Relaxed surfaces of ZnP2AlN5 (Cm)

Miller indices refer to the conventional cell with roughly a = 9.9 Å, b = 2.9 Å, c = 7.0 Å, beta = 106.0°. A slab's termination, or an adsorbate's site, needn't be the most stable one. Unless it was free, the lattice is the bulk crystal's, which may come from another functional.

A (20-1) slab (6 Al, 30 N, 12 P and 6 Zn atoms), relaxed in r2SCAN with the first 20 atoms held:
54
Lattice="5.6954 0 0 1.4238 7.5786 0 0 0 27.4197" pbc="T T F"
Zn 1.424 5.05 11.463
Zn 4.272 5.05 11.463
N 1.424 3.136 11.919
N 4.272 3.136 11.919
Al 1.424 0.185 12.421
Al 4.272 0.185 12.421
P 2.848 2.705 12.724
P 5.695 2.705 12.724
N 2.848 5.913 12.692
N 5.695 5.913 12.692
N 2.848 1.132 12.986
N 5.695 1.132 12.986
N 2.848 3.591 14.124
N 5.695 3.591 14.124
P 2.848 5.232 14.153
P 5.695 5.232 14.153
N 1.424 5.667 14.989
N 4.272 5.667 14.989
Zn 2.848 2.919 15.956
Zn 5.695 2.919 15.956
N 2.842 5.28 7.312
N 5.695 5.336 7.297
Zn 5.701 7.268 7.274
P 1.467 4.941 8.111
P 4.224 4.939 8.101
N 2.843 0.56 8.26
N 5.706 0.556 8.267
Al 2.837 2.325 8.438
N 1.41 3.343 8.416
N 4.278 3.333 8.372
Al 5.696 2.314 8.514
N 1.426 5.729 9.563
N 4.268 5.728 9.556
P 1.435 7.353 9.667
P 4.261 7.356 9.662
N 1.425 0.222 10.495
N 4.271 0.182 10.511
N 5.696 0.988 16.337
N 2.846 0.979 16.35
Al 4.272 5.598 16.94
Al 1.423 5.596 16.955
N 1.433 3.763 17.144
N 4.262 3.766 17.142
P 1.414 0.562 17.174
P 4.281 0.563 17.171
N 5.694 6.568 17.445
N 2.849 6.565 17.451
N 1.363 1.419 18.566
N 4.332 1.421 18.563
P 1.375 3.109 18.659
P 4.32 3.11 18.657
N 5.695 3.563 19.398
N 2.848 3.371 19.463
Zn 2.849 1.23 19.747

A (20-1) slab (3 Al, 15 N, 6 P and 3 Zn atoms), relaxed in r2SCAN with the first 9 atoms held:
27
Lattice="2.8477 0 0 1.4238 7.5786 0 0 0 26.4519" pbc="T T F"
Zn 1.424 5.05 11.463
N 1.424 3.136 11.919
Al 1.424 0.185 12.421
P 2.848 2.705 12.724
N 2.848 5.913 12.692
N 2.848 1.132 12.986
N 2.848 3.591 14.124
P 2.848 5.232 14.153
N 1.424 5.667 14.989
Zn 2.848 7.465 6.754
N 2.848 5.435 7.316
P 1.424 4.996 8.09
Al 2.848 2.334 8.239
N 2.848 0.55 8.267
N 1.424 3.376 8.273
N 1.424 5.729 9.569
P 1.424 7.362 9.679
N 1.424 0.197 10.51
Zn 2.848 2.957 16.023
N 2.848 1.016 16.428
Al 1.424 5.621 16.949
P 1.424 0.577 17.242
N 1.424 3.793 17.179
N 2.848 6.582 17.45
N 1.424 1.462 18.575
P 1.424 3.081 18.713
N 2.848 3.452 19.431

A (100) slab (3 Al, 15 N, 6 P and 3 Zn atoms), relaxed in r2SCAN with the first 9 atoms held:
27
Lattice="2.8477 0 0 0 7.0612 0 0 0 27.4201" pbc="T T F"
Zn 1.424 5.009 11.792
N 0 6.457 12.191
N 1.424 3.823 13.362
P 0 6.861 13.752
N 1.424 0.667 14.12
P 0 4.002 14.257
N 0 5.577 14.773
N 0 2.956 15.46
Al 1.424 1.866 15.628
Zn 0 4.032 7.208
N 1.424 5.256 7.367
N 0 2.58 8.542
P 1.424 5.65 8.894
N 0 6.501 9.314
P 1.424 2.792 9.456
N 1.424 4.358 9.982
N 1.424 1.741 10.665
Al 0 0.643 10.76
Zn 0 6.215 16.595
N 1.424 0.612 17.029
N 0 5.136 18.346
P 1.424 1.094 18.559
N 0 2.006 18.829
P 1.424 5.548 19.243
Al 0 3.57 19.689
N 1.424 7.038 19.679
N 1.424 4.376 20.367

A (11-2) slab (5 Al, 25 N, 10 P and 5 Zn atoms), relaxed in r2SCAN with the first 18 atoms held:
45
Lattice="5.173 0 0 1.9469 8.4789 0 0 0 25.1068" pbc="T T F"
N 2.178 6.34 10.679
N 4.298 4.729 10.773
N 4.586 2.09 10.968
N 2.098 3.159 11.139
Zn 6.167 4.901 11.31
N 1.592 0.057 11.392
P 3.648 3.412 11.504
Al 1.1 1.734 11.826
P 2.664 7.331 11.961
N 6.568 7.954 12.89
N 3.514 6.344 12.984
N 3.802 3.705 13.179
N 1.314 4.774 13.35
Zn 5.383 6.516 13.521
N 0.808 1.672 13.603
P 2.864 5.027 13.715
Al 5.49 3.349 14.037
P 5.106 0.467 14.172
N 6.008 5.318 8.128
P 4.848 4.331 8.277
N 5.171 2.794 8.434
N 3.299 4.774 8.498
N 2.817 1.475 8.868
Zn 2 3.224 8.921
N 5.107 0.182 9.005
Al 6.191 6.983 9.025
P 4.333 1.57 9.297
N 4.42 7.026 9.393
Al 1.729 0.18 9.544
P 3.566 5.783 9.809
N 3.931 1.125 15.186
N 2.699 7.895 15.158
N 2.924 5.283 15.359
N 5.551 6.325 15.626
N 5.494 3.353 15.82
P 1.976 6.591 15.91
Zn 4.56 8.113 15.869
P 4.539 2.192 16.427
Al 4.386 4.709 16.351
N 3.47 3.087 17.223
N 0.342 1.197 17.454
N 2.19 6.9 17.51
Zn 2.182 1.782 17.741
P 6.637 8.308 17.77
N 5.106 8.477 17.899
